Relaxed surfaces of AlCo3C (Pm-3m)

Miller indices refer to the conventional cell with roughly a = 3.7 Å. A slab's termination, or an adsorbate's site, needn't be the most stable one. Unless it was free, the lattice is the bulk crystal's, which may come from another functional.

A (100) slab (3 Al, 3 C and 9 Co atoms, net moment 8.1 μB), relaxed in r2SCAN with the first 5 atoms held:
15
Lattice="3.7185 0 0 0 3.7185 0 0 0 23.3162" pbc="T T F"
Co 1.859 0 10.728
Co 0 1.859 10.728
C 1.859 1.859 10.728
Al 0 0 12.588
Co 1.859 1.859 12.588
C 1.859 1.859 6.93
Co 1.859 0 7.185
Co 0 1.859 7.185
Al 0 0 8.88
Co 1.859 1.859 8.889
Co 1.859 0 14.408
Co 0 1.859 14.408
C 1.859 1.859 14.479
Al 0 0 16.214
Co 1.859 1.859 16.265

A (111) slab (10 Al, 10 C and 30 Co atoms, net moment 32.3 μB), relaxed in r2SCAN:
50
Lattice="5.2587 0 0 0 9.1084 0 0 0 24.7543" pbc="T T F"
C 0 0.208 7.103
Al 0 2.976 8.122
Co 2.629 3.148 8.137
Co 1.405 5.246 8.136
Co 3.854 5.246 8.136
Co 0 7.683 8.064
Co 1.302 0.624 8.172
Co 3.956 0.624 8.172
Al 2.629 7.583 8.19
C 0 6.063 9.025
C 2.629 1.553 9.075
Co 1.319 2.271 10.229
Co 3.94 2.271 10.229
Co 1.29 6.809 10.23
Co 3.969 6.809 10.23
Co 2.629 0.051 10.3
Co 0 4.583 10.252
Al 2.629 4.557 10.298
Al 0 9.09 10.271
C 0 3.046 11.297
C 2.629 7.58 11.264
Co 0 1.518 12.377
Al 2.629 1.518 12.377
Co 1.313 3.806 12.383
Co 3.945 3.806 12.383
Al 0 6.072 12.377
Co 2.629 6.072 12.377
Co 1.313 8.338 12.372
Co 3.945 8.338 12.372
C 2.629 4.565 13.49
C 0 9.099 13.457
Co 1.319 0.765 14.525
Co 3.94 0.765 14.525
Co 2.629 2.985 14.454
Al 0 3.054 14.484
Co 1.29 5.336 14.524
Co 3.969 5.336 14.524
Co 0 7.561 14.502
Al 2.629 7.588 14.456
C 2.629 1.483 15.679
C 0 6.081 15.729
Al 0 0.06 16.633
Co 1.302 2.412 16.582
Co 3.956 2.412 16.582
Al 2.629 4.562 16.565
Co 1.405 6.899 16.619
Co 3.854 6.899 16.619
Co 2.629 8.997 16.618
Co 0 4.461 16.69
C 0 2.828 17.652

A (310) slab (18 Al, 18 C and 54 Co atoms, net moment 49.8 μB), relaxed in r2SCAN:
90
Lattice="7.437 0 0 0 11.7589 0 0 0 24.603" pbc="T T F"
Co 1.859 9.299 7.25
Co 5.578 4.231 7.393
C 5.578 2.338 7.497
C 1.859 2.245 7.556
Al 3.915 8.212 7.735
Al 7.24 8.212 7.735
Co 0.024 2.392 7.79
Co 3.694 2.392 7.79
Co 5.578 6.484 8.239
Co 1.859 6.785 8.192
Co 5.578 0.645 8.313
Co 1.859 0.673 8.424
C 1.859 10.599 8.54
C 5.578 10.567 8.618
Al 0.066 4.836 8.776
Al 3.652 4.836 8.776
Co 3.732 10.544 8.855
Co 7.424 10.544 8.855
Co 1.859 3.046 9.272
Co 5.578 2.9 9.379
Co 5.578 8.878 9.449
Co 1.859 8.925 9.573
C 5.578 7.083 9.945
Al 3.734 1.135 9.971
Al 7.421 1.135 9.971
C 1.859 7.111 9.969
Co 3.723 7.116 10.042
Co 7.433 7.116 10.042
Co 1.859 5.319 10.474
Co 5.578 5.31 10.539
Co 1.859 11.172 10.548
Co 5.578 11.163 10.539
Co 0.005 3.536 11.084
Co 3.713 3.536 11.084
C 5.578 3.533 11.108
C 1.859 3.554 11.073
Al 3.735 9.439 11.16
Al 7.42 9.439 11.16
Co 1.859 1.778 11.663
Co 5.578 1.77 11.728
Co 1.859 7.58 11.782
Co 5.578 7.626 11.762
Co 0 0 12.301
C 1.859 0.01 12.301
Co 3.718 0 12.301
Al 0 5.879 12.301
Al 3.718 5.879 12.301
C 5.578 11.749 12.302
Co 1.859 4.133 12.841
Co 5.578 4.179 12.821
Co 1.859 9.989 12.875
Co 5.578 9.981 12.94
Al 0.017 2.319 13.443
Al 3.702 2.319 13.443
C 1.859 8.226 13.495
Co 3.724 8.223 13.519
C 5.578 8.205 13.53
Co 7.432 8.223 13.519
Co 1.859 0.596 14.064
Co 5.578 0.586 14.055
Co 1.859 6.449 14.064
Co 5.578 6.439 14.129
Co 0.004 4.643 14.561
Co 3.714 4.643 14.561
C 5.578 4.648 14.633
Al 0.016 10.624 14.632
Al 3.703 10.624 14.632
C 1.859 4.676 14.658
Co 5.578 2.834 15.03
Co 1.859 2.881 15.154
Co 1.859 8.859 15.224
Co 5.578 8.713 15.331
Co 0.013 1.214 15.748
Co 3.705 1.214 15.748
Al 3.785 6.923 15.827
Al 7.371 6.923 15.827
C 1.859 1.192 15.985
C 5.578 1.16 16.063
Co 5.578 11.086 16.179
Co 1.859 11.114 16.29
Co 5.578 4.974 16.411
Co 1.859 5.275 16.364
Co 3.743 9.366 16.813
Co 7.413 9.366 16.813
Al 0.196 3.546 16.868
Al 3.522 3.546 16.868
C 5.578 9.514 17.047
C 1.859 9.421 17.106
Co 1.859 7.528 17.21
Co 5.578 2.46 17.353

A (110) slab (8 Al, 8 C and 24 Co atoms, net moment 22.5 μB), relaxed in r2SCAN:
40
Lattice="5.2587 0 0 0 7.437 0 0 0 24.5374" pbc="T T F"
Co 1.166 5.578 7.176
Co 4.092 5.578 7.176
C 2.629 1.859 8.196
C 2.629 5.578 8.241
Al 0 0.045 8.405
Co 2.629 0.051 8.449
Al 0 3.674 8.405
Co 2.629 3.668 8.449
Co 1.333 1.859 9.605
Co 3.926 1.859 9.605
Co 1.353 5.578 9.704
Co 3.906 5.578 9.704
Co 0 0.005 10.937
C 0 1.859 10.919
Co 0 3.713 10.937
Al 2.629 0.008 10.954
Al 2.629 3.711 10.954
C 0 5.578 10.957
Co 1.317 1.859 12.244
Co 3.941 1.859 12.244
Co 1.312 5.578 12.293
Co 3.947 5.578 12.293
C 2.629 1.859 13.581
Al 0 3.726 13.583
Co 2.629 3.724 13.601
C 2.629 5.578 13.618
Al 0 7.429 13.583
Co 2.629 7.432 13.601
Co 1.277 1.859 14.833
Co 3.982 1.859 14.833
Co 1.297 5.578 14.933
Co 3.962 5.578 14.933
Co 0 3.769 16.089
Al 2.629 3.763 16.133
Co 0 7.386 16.089
Al 2.629 7.392 16.133
C 0 1.859 16.297
C 0 5.578 16.341
Co 1.463 1.859 17.361
Co 3.796 1.859 17.361

A (100) slab (12 Al, 12 C and 36 Co atoms, net moment 34.2 μB), relaxed in r2SCAN:
60
Lattice="3.7185 0 0 0 14.8739 0 0 0 25.1754" pbc="T T F"
Co 1.859 9.863 6.989
Al 0 11.378 7.137
Co 1.859 12.946 7.134
Al 0 14.598 7.246
C 1.859 5.514 8.742
C 1.859 9.185 8.726
Co 1.859 0.062 8.833
C 1.859 1.913 8.762
Co 0 9.354 8.836
C 1.859 13.03 8.927
Co 0 1.829 8.955
Co 0 5.501 9.027
Co 1.859 7.352 9.017
Co 1.859 3.697 9.056
Co 1.859 11.163 9.056
Co 0 12.988 9.055
Co 1.859 1.819 10.743
Al 0 3.677 10.749
Co 1.859 5.537 10.726
Al 0 7.432 10.69
Co 1.859 9.259 10.684
Al 0 0.021 10.777
Al 0 11.105 10.766
Co 1.859 13.087 10.789
C 1.859 5.562 12.549
Co 1.859 7.423 12.505
Co 0 1.839 12.618
C 1.859 1.836 12.62
Co 1.859 3.698 12.615
Co 0 5.567 12.558
Co 0 9.276 12.558
C 1.859 9.273 12.556
Co 1.859 11.135 12.56
Co 0 13.004 12.618
C 1.859 12.999 12.626
Co 1.859 14.86 12.671
Al 0 3.668 14.41
Co 1.859 5.65 14.387
Al 0 7.458 14.398
Co 1.859 9.256 14.432
Al 0 11.114 14.427
Co 1.859 12.974 14.45
Co 1.859 1.822 14.491
Al 0 14.869 14.486
Co 1.859 3.726 16.119
Co 0 5.551 16.121
Co 1.859 11.134 16.12
Co 0 12.938 16.148
C 1.859 5.593 16.249
Co 0 9.266 16.22
Co 1.859 14.789 16.159
Co 0 1.917 16.339
Co 1.859 7.499 16.342
C 1.859 1.748 16.45
C 1.859 9.35 16.413
C 1.859 12.951 16.433
Al 0 7.161 17.929
Al 0 3.941 18.039
Co 1.859 5.509 18.042
Co 1.859 2.426 18.186
